Relaxed structures from a DFT study of interstitial Co in Si (Fd-3m)

They can include metastable forms and reference structures, such as a clean host or a free molecule. Learned potentials proposed many of the starting structures, and made any amorphous part.

A periodic cell (CoSi256, charge +1, net moment 2 μB), relaxed in HSE06:
257
Lattice="-10.8781 10.8781 10.8781 10.8781 -10.8781 10.8781 10.8781 10.8781 -10.8781" pbc="T T T"
Si 9.518 9.519 -9.519
Si 10.876 8.161 -8.156
Si 8.158 10.878 -8.159
Si 9.518 6.799 -6.798
Si 14.956 6.798 -6.797
Si 6.8 9.518 -6.799
Si 5.441 5.437 -5.437
Si 10.877 5.439 -5.439
Si 8.158 8.158 -5.439
Si 13.595 8.158 -5.44
Si 5.442 10.879 -5.438
Si 4.079 4.079 -4.08
Si 9.518 4.08 -4.079
Si 14.957 4.079 -4.079
Si 6.799 6.799 -4.08
Si 12.237 6.799 -4.079
Si 4.082 9.519 -4.08
Si 9.518 9.518 -4.079
Si 6.801 12.238 -4.079
Si 4.082 14.956 -4.079
Si 5.438 2.719 -2.72
Si 10.877 2.719 -2.721
Si 16.316 2.719 -2.72
Si 2.719 5.437 -2.718
Si 8.158 5.439 -2.72
Si 13.595 5.437 -2.721
Si 5.44 8.158 -2.718
Si 10.877 8.158 -2.72
Si 2.721 10.869 -2.71
Si 8.159 10.878 -2.72
Si 5.442 13.597 -2.72
Si 2.73 16.328 -2.726
Si 4.079 1.36 -1.36
Si 14.957 1.359 -1.36
Si 6.798 4.079 -1.361
Si 12.236 4.078 -1.361
Si 17.676 4.078 -1.36
Si 4.08 6.798 -1.361
Si 9.517 6.799 -1.36
Si 14.951 6.793 -1.357
Si 1.366 9.511 -1.353
Si 6.799 9.52 -1.361
Si 12.236 9.518 -1.36
Si 4.082 12.238 -1.361
Si 1.394 14.992 -1.325
Si -0.001 0 0
Si 16.319 0.002 -0.002
Si 2.717 2.718 -0.002
Si 8.159 2.719 -0.003
Si 13.597 2.721 -0.002
Si 0.001 5.437 0
Si 5.439 5.438 -0.002
Si 10.879 5.439 -0.002
Si 2.725 8.153 0.006
Si 8.16 8.161 -0.002
Si 0.009 10.869 0.002
Si 5.44 10.877 0
Si 2.73 13.591 0.011
Si -0.007 16.328 0.011
Si 4.078 -1.358 1.359
Si 1.359 1.36 1.36
Si 6.799 1.36 1.356
Si 12.236 1.359 1.356
Si 17.677 1.359 1.36
Si -1.361 4.079 1.36
Si 4.073 4.082 1.354
Si 9.517 4.078 1.356
Si 14.958 4.078 1.359
Si 1.358 6.798 1.361
Si 6.795 6.805 1.354
Si 12.236 6.8 1.359
Si -1.361 9.519 1.363
Si 4.08 9.52 1.361
Si 9.517 9.519 1.36
Si 1.358 12.238 1.363
Si 6.799 12.238 1.36
Si -1.36 14.956 1.363
Si 4.084 14.96 1.365
Si 1.362 17.683 1.366
Si 16.318 -2.719 2.72
Si 2.717 -0.001 2.719
Si 8.149 -0.009 2.718
Si 13.608 0.007 2.708
Si -0.001 2.719 2.719
Si 5.427 2.713 2.708
Si 10.887 2.729 2.718
Si 16.318 2.721 2.719
Si -2.719 5.437 2.722
Si 2.717 5.438 2.72
Si 13.603 5.445 2.713
Si 8.165 5.45 2.708
Si 0.001 8.158 2.721
Si 5.439 8.16 2.72
Si 10.879 8.16 2.719
Si -2.719 10.879 2.723
Si 2.719 10.877 2.721
Si 8.158 10.878 2.719
Si -0.001 13.597 2.723
Si 5.441 13.596 2.722
Si -2.722 16.317 2.721
Si 2.718 16.316 2.721
Si 12.272 -1.395 4.044
Si 6.763 4.114 4.044
Si 1.358 -1.359 4.08
Si 6.791 -1.367 4.073
Si -1.36 1.36 4.079
Si 4.075 1.36 4.08
Si 9.518 1.36 4.061
Si 14.96 1.359 4.08
Si -4.079 4.078 4.081
Si 1.358 4.079 4.079
Si 12.244 4.086 4.072
Si -1.361 6.799 4.08
Si 4.073 6.805 4.076
Si 9.517 6.802 4.08
Si -4.08 9.518 4.081
Si 1.358 9.52 4.08
Si 6.798 9.52 4.079
Si -1.36 12.238 4.082
Si 4.078 12.238 4.08
Si -4.079 14.956 4.08
Si 1.359 14.957 4.081
Si 8.149 -2.721 5.43
Si 13.608 -2.731 5.446
Si -0.002 0 5.439
Si 5.437 -0.009 5.43
Si 10.917 -0.04 5.399
Si -2.719 2.719 5.439
Si 2.716 2.719 5.44
Si 13.599 2.729 5.43
Si 8.118 2.759 5.399
Si -5.438 5.439 5.438
Si -0.001 5.439 5.439
Si 10.887 5.441 5.43
Si 5.427 5.45 5.446
Si -2.72 8.158 5.439
Si 2.717 8.161 5.441
Si 8.159 8.162 5.44
Si -5.44 10.878 5.439
Si -0.001 10.878 5.44
Si 5.438 10.878 5.439
Si -2.72 13.597 5.44
Si 2.719 13.597 5.439
Si 5.438 16.316 5.438
Si 6.799 -4.083 6.799
Si 12.236 -4.083 6.798
Si 4.075 -1.359 6.799
Si 9.518 -1.378 6.799
Si 1.356 1.36 6.799
Si 6.78 1.36 6.799
Co 9.518 1.36 6.799
Si 12.256 1.36 6.799
Si -1.36 4.08 6.799
Si 4.075 4.078 6.798
Si 9.518 4.098 6.799
Si -4.08 6.799 6.799
Si 1.359 6.799 6.799
Si 6.799 6.803 6.798
Si 12.236 6.803 6.799
Si -6.8 9.519 6.799
Si -1.36 9.518 6.799
Si 4.079 9.519 6.799
Si 9.518 9.521 6.799
Si -4.08 12.238 6.799
Si 1.36 12.238 6.799
Si 6.798 12.238 6.799
Si 10.877 -8.16 8.159
Si 8.159 -5.442 8.158
Si 5.427 -2.731 8.152
Si 10.887 -2.721 8.168
Si 2.716 0.001 8.158
Si 8.118 -0.04 8.198
Si -0.002 2.719 8.159
Si 5.437 2.729 8.168
Si 10.917 2.759 8.198
Si -2.72 5.439 8.158
Si 2.717 5.439 8.16
Si 8.149 5.441 8.168
Si -5.437 8.161 8.157
Si -0.001 8.158 8.158
Si 5.438 8.16 8.16
Si 10.877 8.162 8.158
Si -8.159 10.878 8.158
Si -2.72 10.878 8.157
Si 2.719 10.878 8.158
Si 8.158 10.879 8.158
Si 9.518 -9.518 9.519
Si 12.236 -6.8 9.517
Si 9.517 -4.083 9.517
Si -1.36 1.36 9.519
Si 4.075 1.359 9.517
Si 9.518 1.36 9.537
Si -4.078 4.079 9.518
Si 1.358 4.078 9.517
Si 6.791 4.086 9.525
Si -6.794 6.805 9.521
Si -1.36 6.799 9.518
Si 4.077 6.8 9.517
Si 9.518 6.803 9.517
Si -9.519 9.52 9.518
Si -4.079 9.52 9.517
Si 1.359 9.518 9.517
Si 6.799 9.519 9.517
Si -1.36 12.238 9.516
Si 6.763 -1.395 9.554
Si 8.158 -8.159 10.878
Si 5.439 -5.441 10.877
Si 2.717 -2.719 10.877
Si 8.165 -2.731 10.889
Si -0.001 0 10.878
Si 5.427 0.007 10.889
Si -2.72 2.719 10.878
Si 2.717 2.721 10.878
Si 8.149 2.729 10.88
Si -5.438 5.438 10.877
Si -0.002 5.437 10.876
Si 5.432 5.445 10.884
Si -8.16 8.16 10.877
Si -2.722 8.158 10.877
Si 2.718 8.159 10.876
Si 8.157 8.16 10.878
Si -5.44 10.877 10.877
Si -0.001 10.879 10.875
Si 6.795 -4.085 12.244
Si 4.073 -1.363 12.244
Si 1.359 1.359 12.238
Si 6.799 1.359 12.242
Si -1.36 4.079 12.238
Si 4.078 4.078 12.239
Si -4.078 6.798 12.237
Si 1.362 6.793 12.232
Si 6.8 6.8 12.239
Si -1.36 9.519 12.234
Si 4.084 9.515 12.232
Si 5.439 -2.719 13.599
Si 2.717 0.002 13.6
Si -0.001 2.719 13.597
Si 5.438 2.721 13.599
Si -2.721 5.437 13.597
Si 2.718 5.437 13.599
Si -0.008 8.147 13.586
Si -5.446 8.153 13.592
Si 4.08 -4.078 14.959
Si 1.358 -1.359 14.959
Si -1.36 1.36 14.957
Si 4.079 1.359 14.958
Si -4.079 4.078 14.959
Si 1.359 4.078 14.957
Si -1.36 6.795 14.958
Si 4.084 6.793 14.955
Si 2.719 -2.718 16.316
Si -0.001 0.001 16.317
Si -2.72 2.718 16.317
Si 2.719 2.719 16.318
Si -0.001 5.436 16.318
Si 1.36 1.36 17.677
Si -1.36 4.076 17.677

A periodic cell (CoSi256, net moment 3 μB), relaxed in r2SCAN:
257
Lattice="-10.8885 10.8885 10.8885 10.8885 -10.8885 10.8885 10.8885 10.8885 -10.8885" pbc="T T T"
Si 9.527 9.528 -9.528
Si 10.889 8.169 -8.164
Si 8.166 10.889 -8.167
Si 9.527 6.805 -6.805
Si 6.805 9.528 -6.805
Si 6.804 14.97 -6.803
Si 10.888 5.445 -5.444
Si 8.166 8.166 -5.445
Si 5.444 10.889 -5.443
Si 4.082 4.083 -4.084
Si 9.527 4.083 -4.083
Si 14.972 4.084 -4.083
Si 6.805 6.806 -4.084
Si 12.249 6.806 -4.083
Si 4.083 9.529 -4.084
Si 9.527 9.528 -4.083
Si 6.805 12.25 -4.083
Si 4.083 14.971 -4.082
Si 5.444 2.723 -2.723
Si 10.887 2.722 -2.722
Si 16.332 2.722 -2.722
Si 8.166 5.444 -2.722
Si 13.607 5.442 -2.721
Si 5.443 8.167 -2.723
Si 10.888 8.166 -2.722
Si 2.721 10.885 -2.718
Si 8.166 10.889 -2.723
Si 5.444 13.61 -2.723
Si 2.732 16.344 -2.725
Si 4.083 1.362 -1.361
Si 9.527 1.361 -1.361
Si 14.971 1.361 -1.361
Si 6.805 4.083 -1.361
Si 12.247 4.081 -1.36
Si 4.083 6.806 -1.363
Si 9.527 6.805 -1.361
Si 14.966 6.801 -1.359
Si 1.364 9.525 -1.358
Si 6.804 9.529 -1.363
Si 4.083 12.251 -1.362
Si 1.391 15.002 -1.331
Si 0 0.001 0
Si 5.444 0.001 0
Si 10.887 0.001 0
Si 2.719 2.723 -0.003
Si 8.166 2.722 0
Si 13.609 2.721 0.001
Si 5.443 5.445 -0.002
Si 10.887 5.444 0.001
Si 16.331 5.442 0.001
Si 2.725 8.164 0.003
Si 8.166 8.169 -0.003
Si 13.608 8.166 0.001
Si 0.004 10.885 -0.001
Si 5.443 10.889 -0.001
Si 2.733 13.608 0.011
Si -0.003 16.344 0.011
Si 4.083 -1.359 1.361
Si 9.527 -1.36 1.361
Si 1.361 1.362 1.361
Si 6.806 1.362 1.361
Si 12.248 1.36 1.361
Si 17.693 1.361 1.361
Si -1.362 4.084 1.36
Si 4.077 4.086 1.356
Si 9.526 4.082 1.361
Si 14.971 4.081 1.361
Si 1.358 6.806 1.361
Si 6.802 6.81 1.356
Si 12.247 6.805 1.361
Si -1.362 9.529 1.361
Si 4.083 9.53 1.361
Si 9.527 9.527 1.361
Si 1.359 12.251 1.361
Si 6.805 12.25 1.361
Si -1.361 14.971 1.361
Si 4.088 14.975 1.366
Si 1.363 17.699 1.366
Si 16.334 -2.723 2.721
Si 2.722 0.001 2.723
Si 8.162 -0.004 2.722
Si 13.62 0.003 2.712
Si -0.001 2.723 2.722
Si 5.433 2.719 2.711
Si 10.892 2.726 2.723
Si 16.331 2.721 2.723
Si -2.723 5.442 2.725
Si 2.719 5.446 2.721
Si 13.613 5.447 2.719
Si 8.169 5.455 2.712
Si -0.002 8.167 2.721
Si 5.443 8.169 2.721
Si 10.887 8.165 2.723
Si -2.722 10.889 2.722
Si 2.721 10.89 2.721
Si 8.166 10.889 2.722
Si -0.001 13.61 2.722
Si 5.447 13.611 2.725
Si -2.722 16.332 2.721
Si 2.723 16.334 2.724
Si 4.083 -4.083 4.085
Si 9.528 -4.083 4.084
Si 1.361 -1.359 4.085
Si 6.802 -1.364 4.08
Si 12.278 -1.391 4.054
Si -1.361 1.361 4.083
Si 4.083 1.362 4.084
Si 9.527 1.361 4.075
Si 14.971 1.36 4.085
Si 1.36 4.084 4.083
Si 6.775 4.113 4.053
Si 12.252 4.087 4.08
Si -1.362 6.806 4.083
Si 4.078 6.811 4.08
Si 9.526 6.805 4.084
Si -4.084 9.528 4.083
Si 1.358 9.53 4.082
Si 6.805 9.528 4.083
Si 12.247 9.527 4.085
Si -1.361 12.25 4.083
Si 4.083 12.25 4.083
Si -4.081 14.97 4.082
Si 1.361 14.972 4.084
Si 5.445 -5.443 5.445
Si 10.887 -5.444 5.445
Si 2.723 -2.721 5.445
Si 8.162 -2.721 5.44
Si 13.621 -2.733 5.447
Si -0.001 0.001 5.445
Si 5.444 -0.003 5.44
Si 10.917 -0.029 5.415
Si -2.723 2.722 5.445
Si 2.722 2.722 5.444
Si 13.61 2.726 5.44
Si 8.137 2.751 5.415
Si -5.446 5.444 5.445
Si -0.001 5.445 5.444
Si 10.892 5.444 5.44
Si 5.433 5.455 5.447
Si -2.723 8.166 5.444
Si 2.719 8.169 5.443
Si 8.167 8.166 5.445
Si -5.445 10.888 5.444
Si -0.001 10.889 5.444
Si 5.444 10.889 5.444
Si -2.722 13.61 5.444
Si 2.722 13.611 5.445
Si -5.442 16.33 5.443
Si 9.527 -6.805 6.805
Si 6.806 -4.082 6.806
Si 12.248 -4.083 6.804
Si 4.083 -1.359 6.806
Si 9.527 -1.368 6.805
Si 1.361 1.361 6.805
Si 6.798 1.361 6.805
Co 9.528 1.363 6.805
Si 12.257 1.361 6.805
Si -1.361 4.083 6.805
Si 4.083 4.082 6.804
Si 9.527 4.091 6.805
Si -4.084 6.805 6.805
Si 1.361 6.805 6.805
Si 6.806 6.805 6.804
Si 12.248 6.805 6.806
Si -6.806 9.527 6.805
Si -1.362 9.528 6.805
Si 4.083 9.528 6.805
Si 9.527 9.528 6.805
Si -4.084 12.25 6.805
Si 1.361 12.25 6.805
Si 6.805 12.25 6.805
Si 10.887 -8.166 8.165
Si 8.167 -5.443 8.165
Si 13.61 -5.443 8.165
Si 5.433 -2.732 8.163
Si 10.892 -2.721 8.17
Si 2.722 0.001 8.165
Si 8.137 -0.029 8.195
Si 0 2.721 8.165
Si 5.445 2.727 8.17
Si 10.918 2.752 8.196
Si -2.722 5.444 8.166
Si 2.723 5.444 8.165
Si 8.162 5.444 8.17
Si -5.442 8.169 8.167
Si 0 8.166 8.166
Si 5.444 8.166 8.165
Si 10.887 8.166 8.166
Si -8.167 10.889 8.166
Si -2.722 10.889 8.166
Si 2.722 10.888 8.166
Si 8.166 10.889 8.166
Si 9.527 -9.527 9.527
Si 6.805 -6.805 9.527
Si 12.247 -6.804 9.525
Si 9.526 -4.082 9.526
Si 1.361 -1.361 9.527
Si -1.361 1.361 9.527
Si 4.083 1.36 9.526
Si 9.527 1.362 9.534
Si -4.083 4.083 9.528
Si 1.362 4.081 9.525
Si 6.802 4.087 9.53
Si -6.801 6.811 9.53
Si -1.361 6.805 9.527
Si 4.083 6.805 9.525
Si 9.528 6.805 9.526
Si -9.528 9.528 9.527
Si -4.082 9.53 9.528
Si 1.361 9.527 9.527
Si 6.807 9.527 9.525
Si 6.775 -1.391 9.557
Si 8.166 -8.166 10.888
Si 10.887 -5.443 10.887
Si 8.169 -2.732 10.899
Si 0 0 10.888
Si 5.433 0.003 10.899
Si -2.722 2.722 10.889
Si 2.723 2.721 10.887
Si 8.162 2.726 10.888
Si -5.443 5.445 10.889
Si 0 5.441 10.885
Si 5.441 5.447 10.891
Si -8.166 8.169 10.889
Si -2.722 8.167 10.889
Si 2.722 8.166 10.886
Si 8.167 8.166 10.888
Si 5.446 10.888 10.886
Si 1.361 1.361 12.249
Si 6.806 1.36 12.249
Si -1.361 4.083 12.25
Si 4.083 4.081 12.249
Si -4.081 6.805 12.249
Si 1.363 6.8 12.244
Si 6.807 6.806 12.249
Si 4.087 9.525 12.245
Si 6.802 -4.088 12.254
Si 4.078 -1.363 12.254
Si 5.443 -2.723 13.612
Si 2.719 -0.001 13.613
Si 0 2.722 13.61
Si 5.445 2.721 13.609
Si -2.722 5.445 13.611
Si 2.723 5.442 13.609
Si -5.447 8.164 13.608
Si -0.004 8.156 13.6
Si 4.083 -4.083 14.973
Si -1.361 1.361 14.972
Si 4.083 1.361 14.971
Si -4.081 4.084 14.974
Si 1.361 4.083 14.971
Si 4.088 6.8 14.969
Si 2.721 -2.723 16.333
Si -0.001 0 16.333
Si -2.722 2.722 16.333
Si 2.722 2.722 16.332
Si 1.361 1.361 17.693

A periodic cell (CoSi256, net moment 1 μB), relaxed in HSE06:
257
Lattice="-10.8781 10.8781 10.8781 10.8781 -10.8781 10.8781 10.8781 10.8781 -10.8781" pbc="T T T"
Si 10.881 8.159 -8.16
Si 8.164 10.88 -8.165
Si 6.812 9.507 -6.813
Si 5.466 10.881 -5.467
Si 5.427 5.45 -5.428
Si 8.17 8.156 -5.444
Si 14.957 4.08 -4.078
Si 6.817 6.802 -4.076
Si 12.238 6.798 -4.08
Si 9.517 9.519 -4.076
Si 4.101 9.581 -4.102
Si 6.803 12.239 -4.082
Si 4.077 14.958 -4.078
Co 3.399 7.479 -3.399
Si 10.881 2.718 -2.719
Si 16.316 2.718 -2.72
Si 2.697 5.376 -2.697
Si 8.17 5.434 -2.722
Si 13.597 5.44 -2.719
Si 5.501 8.181 -2.697
Si 10.878 8.158 -2.721
Si 2.722 10.898 -2.722
Si 8.159 10.883 -2.716
Si 5.44 13.597 -2.722
Si 2.718 16.318 -2.718
Si 4.076 1.36 -1.358
Si 14.956 1.361 -1.36
Si 6.812 4.065 -1.371
Si 12.236 4.082 -1.36
Si 9.517 6.802 -1.359
Si 1.37 9.507 -1.371
Si 4.076 12.25 -1.354
Si 1.356 14.962 -1.356
Si 1.331 4.077 -1.332
Si 4.101 6.777 -1.297
Si 6.801 9.546 -1.332
Si 5.436 0.001 0.001
Si 16.314 0.001 0.001
Si 2.715 2.719 0.005
Si 8.164 2.714 0.002
Si 13.596 2.723 -0.002
Si 5.466 5.411 0.003
Si 10.876 5.441 0.001
Si -0.015 5.451 0.015
Si 2.721 8.156 0.02
Si 8.159 8.162 0.005
Si 0.006 10.871 -0.007
Si 5.427 10.893 0.015
Si 2.716 13.605 0.005
Si -0.003 16.32 0.003
Si 4.078 -1.36 1.361
Si 14.954 -1.359 1.361
Si 1.359 1.355 1.363
Si 6.797 1.359 1.361
Si 12.237 1.362 1.356
Si 17.675 1.361 1.36
Si -1.367 4.078 1.366
Si 4.082 4.075 1.361
Si 9.518 4.08 1.361
Si 14.957 4.082 1.357
Si 1.354 6.802 1.372
Si 6.803 6.796 1.361
Si 12.237 6.8 1.361
Si -1.358 9.518 1.358
Si 4.076 9.524 1.372
Si 9.522 9.518 1.362
Si 1.359 12.236 1.358
Si 6.8 12.244 1.366
Si -1.362 14.957 1.362
Si 4.079 14.961 1.362
Si 1.361 17.678 1.359
Si -1.357 20.396 1.356
Si 5.438 -2.72 2.719
Si 10.873 -2.716 2.719
Si 2.718 -0.002 2.723
Si 8.158 -0.001 2.719
Si 13.594 0.005 2.719
Si 0 2.719 2.72
Si 5.438 2.717 2.724
Si 10.878 2.72 2.719
Si 16.316 2.724 2.717
Si -2.724 5.44 2.724
Si 2.722 5.438 2.719
Si 8.16 5.439 2.724
Si 13.598 5.439 2.719
Si -0.005 8.161 2.727
Si 5.439 8.156 2.719
Si 10.88 8.159 2.723
Si -2.718 10.878 2.718
Si 2.716 10.883 2.727
Si 8.159 10.877 2.72
Si -0.001 13.596 2.718
Si 5.438 13.602 2.724
Si -2.722 16.317 2.722
Si 2.72 16.319 2.721
Si 4.079 -4.078 4.081
Si 1.358 -1.36 4.083
Si 6.799 -1.362 4.079
Si 12.21 -1.332 4.077
Si -1.36 1.361 4.08
Si 4.079 1.357 4.082
Si 9.512 1.366 4.078
Si 14.96 1.361 4.075
Si -4.082 4.081 4.082
Si 1.361 4.078 4.078
Si 6.796 4.082 4.081
Si 12.239 4.078 4.079
Si -1.363 6.798 4.083
Si 4.077 6.8 4.08
Si 9.521 6.798 4.082
Si -4.077 9.515 4.077
Si 1.356 9.522 4.084
Si 6.799 9.516 4.078
Si -1.362 12.24 4.08
Si 4.079 12.24 4.083
Si -4.087 14.965 4.087
Si 1.362 14.955 4.077
Si -1.353 17.674 4.075
Si 5.438 -5.437 5.441
Si 2.719 -2.72 5.44
Si 8.159 -2.722 5.439
Si 13.575 -2.697 5.377
Si -0.002 0.001 5.441
Si 5.44 -0.003 5.44
Si -2.718 2.724 5.439
Si 2.72 2.719 5.44
Si 8.154 2.723 5.44
Si 13.6 2.719 5.438
Si -5.442 5.44 5.441
Si 0.002 5.44 5.438
Si 5.436 5.441 5.44
Si 10.88 5.438 5.44
Si -2.721 8.158 5.441
Si 2.717 8.16 5.44
Si 8.159 8.158 5.44
Si -5.436 10.874 5.436
Si -0.004 10.881 5.443
Si 5.438 10.875 5.438
Si -2.722 13.6 5.44
Si 2.72 13.598 5.441
Si 8.154 13.595 5.439
Si 0.004 16.314 5.436
Si 10.863 0.014 5.451
Si 6.798 -4.078 6.801
Si 12.175 -4.102 6.777
Si 4.079 -1.361 6.799
Si 9.506 -1.354 6.802
Si 1.359 1.361 6.8
Si 6.795 1.362 6.799
Si 12.232 1.371 6.802
Si -1.357 4.082 6.798
Si 4.077 4.08 6.799
Si 9.516 4.083 6.798
Si -4.081 6.799 6.8
Si 1.36 6.799 6.799
Si 6.797 6.8 6.799
Si 12.238 6.799 6.799
Si -6.798 9.518 6.798
Si -1.36 9.516 6.8
Si 4.078 9.517 6.799
Si 9.517 9.518 6.8
Si -4.076 12.231 6.797
Si 1.361 12.237 6.8
Si 6.796 12.235 6.798
Si -6.802 14.938 6.802
Si -1.353 14.953 6.796
Si 10.873 -8.16 8.162
Si 8.159 -5.44 8.156
Si 5.438 -2.718 8.16
Si 10.858 -2.722 8.156
Si 2.719 -0.001 8.158
Si 8.151 0.004 8.162
Si 0.002 2.723 8.159
Si 5.436 2.72 8.158
Si 10.873 2.727 8.162
Si -2.719 5.439 8.158
Si 2.719 5.44 8.159
Si 8.157 5.441 8.158
Si -5.441 8.159 8.159
Si 0 8.157 8.159
Si 5.438 8.158 8.159
Si 10.878 8.159 8.158
Si -8.158 10.878 8.158
Si -2.718 10.875 8.16
Si 2.72 10.877 8.159
Si 8.155 10.876 8.159
Si -5.435 13.586 8.156
Si 6.799 -6.8 9.516
Si 4.079 -4.079 9.518
Si 9.506 -4.076 9.524
Si 1.36 -1.362 9.517
Si 6.794 -1.356 9.522
Si -1.356 1.362 9.518
Si 4.078 1.359 9.517
Si 9.52 1.358 9.519
Si -4.079 4.078 9.516
Si 1.36 4.082 9.52
Si 6.801 4.076 9.515
Si -6.8 6.799 9.518
Si -1.361 6.8 9.519
Si 4.08 6.797 9.518
Si 9.518 6.8 9.517
Si -9.517 9.518 9.517
Si -4.083 9.519 9.518
Si 1.361 9.517 9.518
Si 6.795 9.518 9.52
Si -1.357 12.234 9.518
Si 9.515 12.234 9.518
Si 8.157 -8.16 10.877
Si 5.439 -5.439 10.876
Si 2.719 -2.721 10.877
Si 8.151 -2.717 10.883
Si 0.001 -0.002 10.876
Si 5.435 0.003 10.881
Si -2.719 2.72 10.878
Si 2.718 2.718 10.875
Si 8.16 2.718 10.879
Si -5.44 5.438 10.876
Si -0.001 5.441 10.88
Si 5.442 5.436 10.874
Si -8.158 8.159 10.878
Si -2.723 8.159 10.876
Si 2.72 8.157 10.878
Si 8.16 8.159 10.875
Si -10.877 10.877 10.876
Si 0.002 10.876 10.877
Si 6.795 -4.08 12.24
Si 4.077 -1.362 12.238
Si 1.36 1.356 12.234
Si 6.798 1.361 12.24
Si -1.361 4.08 12.238
Si 4.082 4.075 12.231
Si -4.082 6.798 12.235
Si 1.358 6.802 12.239
Si 6.803 6.796 12.231
Si -1.363 9.518 12.234
Si 5.436 -2.721 13.599
Si 2.718 -0.003 13.596
Si -0.002 2.714 13.592
Si 5.438 2.722 13.6
Si -2.724 5.439 13.596
Si 2.722 5.434 13.586
Si 5.444 8.155 13.586
Si 1.371 4.065 14.943
Si 4.076 6.802 14.938
Si 4.077 -4.079 14.959
Si 1.359 -1.359 14.96
Si -1.361 1.359 14.958
Si 4.081 1.352 14.953
Si -4.081 4.082 14.96
Si -1.361 6.796 14.953
Si 2.719 -2.719 16.318
Si -0.002 0.001 16.32
Si 2.722 2.708 16.312
Si -0.003 5.411 16.29
Si 1.358 1.36 17.68
Si -1.361 4.074 17.674
